Relaxed structures: P63/mmc Cd(0001) on I4/mcm Nb5Ge3(110)

5 cells of Cd(0001) on 1 of Nb5Ge3(110), with [1-100] along [001]; the film is strained by −0.8% and −3.6% in the plane and +4.9% along its normal. The learned potential PET-MAD placed the film on the substrate, for up to three pairs of terminations. DFT then relaxed up to 6 Å on each side of the interface, with the rest of the substrate held and the rest of the film rigid, and the same atoms of each slab alone.

The interface (25 Cd, 12 Ge and 20 Nb atoms), relaxed in r2SCAN+rVV10:
57
Lattice="5.123 0 0 2.5615 7.1854 0 0 0 40.32" pbc="T T F"
Ge 1.284 0.003 6.596
Ge 3.842 0.001 6.601
Nb 2.566 2.117 7.653
Ge 5.125 3.591 7.719
Nb 2.567 5.07 7.653
Nb 5.124 1.068 8.753
Nb 5.127 6.114 8.752
Nb 3.849 3.592 10.145
Nb 6.392 3.594 10.144
Ge 2.558 1.217 10.162
Ge 2.56 5.97 10.164
Nb 5.121 1.051 11.619
Nb 5.122 6.137 11.619
Ge 5.123 3.593 12.535
Nb 2.562 2.142 12.7
Nb 2.562 5.044 12.7
Ge 1.281 0 13.751
Ge 3.842 0 13.751
Nb 5.135 2.121 14.801
Nb 5.117 5.061 14.803
Ge 2.567 3.592 14.947
Nb 2.56 1.054 15.915
Nb 2.568 6.132 15.911
Nb 1.288 3.591 17.316
Nb 3.846 3.593 17.312
Ge 5.105 1.206 17.351
Ge 5.114 5.974 17.354
Nb 2.517 1.03 18.828
Nb 2.566 6.134 18.82
Ge 2.604 3.585 19.723
Nb 5.221 2.235 19.78
Nb 5.174 4.955 19.791
Cd 3.729 0.506 21.499
Cd 3.728 6.621 21.574
Cd 4.016 3.58 22.306
Cd 1.394 2.11 22.461
Cd 6.538 5.069 22.558
Cd 2.592 0.518 24.57
Cd 2.537 3.441 24.934
Cd 2.59 6.361 25.038
Cd 5.089 2.007 25.376
Cd 5.096 4.915 25.406
Cd 4.202 0.529 28.04
Cd 1.64 1.966 28.04
Cd 4.202 3.404 28.04
Cd 6.763 4.841 28.04
Cd 4.202 6.278 28.04
Cd 2.495 0.524 30.946
Cd 5.056 1.961 30.946
Cd 2.495 3.398 30.946
Cd 5.056 4.835 30.946
Cd 2.495 6.272 30.946
Cd 4.203 0.528 33.852
Cd 1.641 1.965 33.852
Cd 4.203 3.402 33.852
Cd 6.764 4.839 33.852
Cd 4.203 6.276 33.852

The slab of I4/mcm Nb5Ge3(110) alone (12 Ge and 20 Nb atoms), relaxed in r2SCAN+rVV10:
32
Lattice="5.123 0 0 2.5615 7.1854 0 0 0 26.88" pbc="T T F"
Ge 1.284 0.003 6.824
Ge 3.842 0.001 6.829
Nb 2.566 2.117 7.881
Ge 5.125 3.591 7.947
Nb 2.567 5.07 7.882
Nb 5.124 1.068 8.981
Nb 5.127 6.114 8.98
Ge 2.558 1.217 10.39
Nb 3.849 3.592 10.373
Nb 6.392 3.594 10.373
Ge 2.56 5.97 10.393
Nb 5.121 1.051 11.847
Nb 5.122 6.137 11.847
Ge 5.123 3.593 12.764
Nb 2.562 2.142 12.928
Nb 2.562 5.044 12.928
Ge 1.281 0 13.979
Ge 3.842 0 13.979
Nb 5.138 2.13 15.02
Nb 5.108 5.055 15.02
Ge 2.561 3.593 15.193
Nb 2.55 1.06 16.147
Nb 2.572 6.126 16.146
Ge 5.108 1.226 17.566
Nb 1.288 3.588 17.574
Nb 3.834 3.598 17.574
Ge 5.137 5.959 17.566
Nb 2.529 1.081 18.973
Nb 2.592 6.102 18.97
Nb 5.138 2.182 19.988
Nb 5.107 5.009 19.989
Ge 2.561 3.592 20.073

The strained slab of P63/mmc Cd(0001) alone (25 Cd atoms), relaxed in r2SCAN+rVV10:
25
Lattice="5.123 0 0 2.5615 7.1854 0 0 0 25.6" pbc="T T F"
Cd 4.299 0.478 6.997
Cd 1.74 1.914 6.993
Cd 4.301 3.353 6.98
Cd 1.738 4.788 6.993
Cd 4.3 6.224 6.991
Cd 2.609 0.56 9.918
Cd 5.171 1.998 9.901
Cd 2.609 3.434 9.901
Cd 5.17 4.871 9.921
Cd 2.61 6.309 9.901
Cd 4.307 0.512 12.798
Cd 1.745 1.95 12.798
Cd 4.307 3.387 12.798
Cd 1.745 4.824 12.798
Cd 4.307 6.261 12.798
Cd 2.6 0.507 15.703
Cd 5.162 1.944 15.703
Cd 2.6 3.381 15.703
Cd 5.162 4.818 15.703
Cd 2.6 6.255 15.703
Cd 4.308 0.511 18.61
Cd 1.746 1.948 18.61
Cd 4.308 3.385 18.61
Cd 1.746 4.822 18.61
Cd 4.308 6.259 18.61

The interface (25 Cd, 12 Ge and 20 Nb atoms), relaxed in r2SCAN+rVV10:
57
Lattice="5.123 0 0 2.5615 7.1854 0 0 0 40.96" pbc="T T F"
Ge 6.402 7.185 6.807
Nb 2.54 2.125 7.756
Ge 5.131 3.591 7.78
Nb 2.589 5.061 7.76
Nb 5.203 1.058 8.835
Nb 5.054 6.125 8.835
Ge 2.595 1.219 10.248
Nb 3.851 3.6 10.204
Nb 6.397 3.585 10.209
Ge 2.528 5.967 10.249
Nb 5.128 1.053 11.684
Nb 5.115 6.134 11.685
Ge 5.123 3.593 12.609
Nb 2.562 2.142 12.774
Nb 2.562 5.044 12.774
Ge 1.281 0 13.825
Ge 3.842 0 13.825
Nb 5.123 2.142 14.876
Nb 5.123 5.044 14.876
Ge 2.562 3.593 15.041
Nb 2.558 1.048 15.986
Nb 2.571 6.137 15.986
Ge 5.17 1.218 17.435
Nb 1.283 3.599 17.408
Nb 3.846 3.58 17.403
Ge 5.09 5.961 17.426
Nb 2.663 1.047 18.851
Nb 2.472 6.125 18.86
Ge 2.564 3.582 19.814
Nb 5.149 2.156 19.934
Nb 5.075 5.007 19.918
Ge 1.297 0.002 20.803
Cd 6.418 7.15 21.604
Cd 6.459 4.253 22.39
Cd 3.728 2.791 22.467
Cd 1.027 1.414 23.142
Cd 4.103 5.67 23.097
Cd 6.99 6.105 24.878
Cd 2.088 3.214 25.247
Cd 1.958 0.253 25.759
Cd 4.542 1.689 25.756
Cd 4.626 4.555 25.868
Cd 3.748 0.165 28.494
Cd 1.187 1.602 28.494
Cd 3.748 3.039 28.494
Cd 6.31 4.476 28.494
Cd 3.748 5.913 28.494
Cd 2.042 0.16 31.4
Cd 4.603 1.597 31.4
Cd 2.042 3.034 31.4
Cd 4.603 4.471 31.4
Cd 7.165 5.908 31.4
Cd 3.75 0.164 34.306
Cd 1.188 1.601 34.306
Cd 3.75 3.038 34.306
Cd 6.311 4.475 34.306
Cd 3.75 5.912 34.306

The slab of I4/mcm Nb5Ge3(110) alone (12 Ge and 20 Nb atoms), relaxed in r2SCAN+rVV10:
32
Lattice="5.123 0 0 2.5615 7.1854 0 0 0 28" pbc="T T F"
Ge 6.402 7.185 6.981
Nb 2.54 2.125 7.93
Nb 2.589 5.061 7.934
Ge 5.131 3.591 7.954
Nb 5.203 1.058 9.009
Nb 5.054 6.125 9.009
Ge 2.595 1.219 10.422
Nb 3.851 3.6 10.378
Nb 6.397 3.585 10.382
Ge 2.528 5.967 10.422
Nb 5.128 1.053 11.858
Nb 5.115 6.134 11.859
Ge 5.123 3.593 12.783
Nb 2.562 2.142 12.947
Nb 2.562 5.044 12.947
Ge 1.281 0 13.999
Ge 3.842 0 13.999
Nb 5.123 2.142 15.05
Nb 5.123 5.044 15.05
Ge 2.562 3.593 15.215
Nb 2.553 1.041 16.148
Nb 2.57 6.144 16.148
Ge 5.163 1.223 17.594
Nb 3.84 3.583 17.598
Nb 6.405 3.602 17.598
Ge 5.082 5.963 17.594
Nb 2.633 1.061 19.019
Nb 2.489 6.124 19.019
Nb 5.113 2.107 20.074
Ge 2.562 3.593 20.099
Nb 5.133 5.079 20.074
Ge 1.28 0 21.031

The interface (25 Cd, 12 Ge and 20 Nb atoms), relaxed in r2SCAN+rVV10:
57
Lattice="5.123 0 0 2.5615 7.1854 0 0 0 40.32" pbc="T T F"
Ge 5.13 3.59 6.682
Nb 2.567 2.214 6.757
Nb 2.564 4.957 6.769
Nb 5.126 1.072 7.764
Nb 5.131 6.115 7.759
Nb 3.845 3.592 9.135
Nb 6.4 3.592 9.137
Ge 2.559 1.214 9.18
Ge 2.559 5.972 9.181
Nb 5.121 1.053 10.599
Nb 5.122 6.134 10.598
Ge 5.123 3.593 11.536
Nb 2.562 2.142 11.7
Nb 2.562 5.044 11.7
Ge 1.281 0 12.752
Ge 3.842 0 12.752
Nb 5.123 2.142 13.803
Nb 5.123 5.044 13.803
Ge 2.562 3.593 13.968
Nb 2.55 1.051 14.906
Nb 2.567 6.134 14.907
Nb 6.395 3.591 16.344
Ge 5.12 1.22 16.36
Nb 3.833 3.589 16.358
Ge 5.113 5.959 16.36
Nb 2.558 1.068 17.751
Nb 2.558 6.108 17.76
Ge 2.522 3.587 18.797
Nb 5.11 2.13 18.874
Nb 5.094 5.042 18.878
Ge 1.274 0.02 19.877
Ge 6.39 7.162 19.871
Cd 3.941 3.517 21.378
Cd 6.447 4.984 21.798
Cd 1.328 2.051 21.888
Cd 3.907 6.248 22.528
Cd 3.918 0.765 22.573
Cd 2.493 3.582 24.339
Cd 5.04 2.183 24.986
Cd 5.039 4.993 24.998
Cd 2.415 0.76 25.228
Cd 2.431 6.41 25.244
Cd 4.105 0.641 27.945
Cd 1.544 2.078 27.945
Cd 4.105 3.515 27.945
Cd 6.667 4.952 27.945
Cd 4.105 6.389 27.945
Cd 2.399 0.635 30.85
Cd 4.96 2.072 30.85
Cd 2.399 3.509 30.85
Cd 4.96 4.947 30.85
Cd 2.399 6.384 30.85
Cd 4.106 0.639 33.757
Cd 1.545 2.076 33.757
Cd 4.106 3.513 33.757
Cd 6.668 4.95 33.757
Cd 4.106 6.388 33.757

The slab of I4/mcm Nb5Ge3(110) alone (12 Ge and 20 Nb atoms), relaxed in r2SCAN+rVV10:
32
Lattice="5.123 0 0 2.5615 7.1854 0 0 0 26.88" pbc="T T F"
Ge 5.13 3.59 6.827
Nb 2.567 2.214 6.903
Nb 2.564 4.957 6.915
Nb 5.126 1.072 7.909
Nb 5.131 6.115 7.904
Ge 2.559 1.214 9.326
Nb 3.845 3.592 9.28
Nb 6.4 3.592 9.283
Ge 2.559 5.972 9.327
Nb 5.121 1.053 10.744
Nb 5.122 6.134 10.744
Ge 5.123 3.593 11.682
Nb 2.562 2.142 11.846
Nb 2.562 5.044 11.846
Ge 1.281 0 12.898
Ge 3.842 0 12.898
Nb 5.123 2.142 13.949
Nb 5.123 5.044 13.949
Ge 2.562 3.593 14.113
Nb 2.559 1.053 15.034
Nb 2.564 6.133 15.034
Ge 5.128 1.203 16.505
Nb 3.846 3.591 16.496
Nb 6.4 3.595 16.496
Ge 5.118 5.982 16.505
Nb 2.551 1.087 17.942
Nb 2.571 6.098 17.942
Nb 5.131 2.118 18.983
Ge 2.562 3.593 18.976
Nb 5.116 5.068 18.983
Ge 1.281 0 20.089
Ge 3.843 0.001 20.076
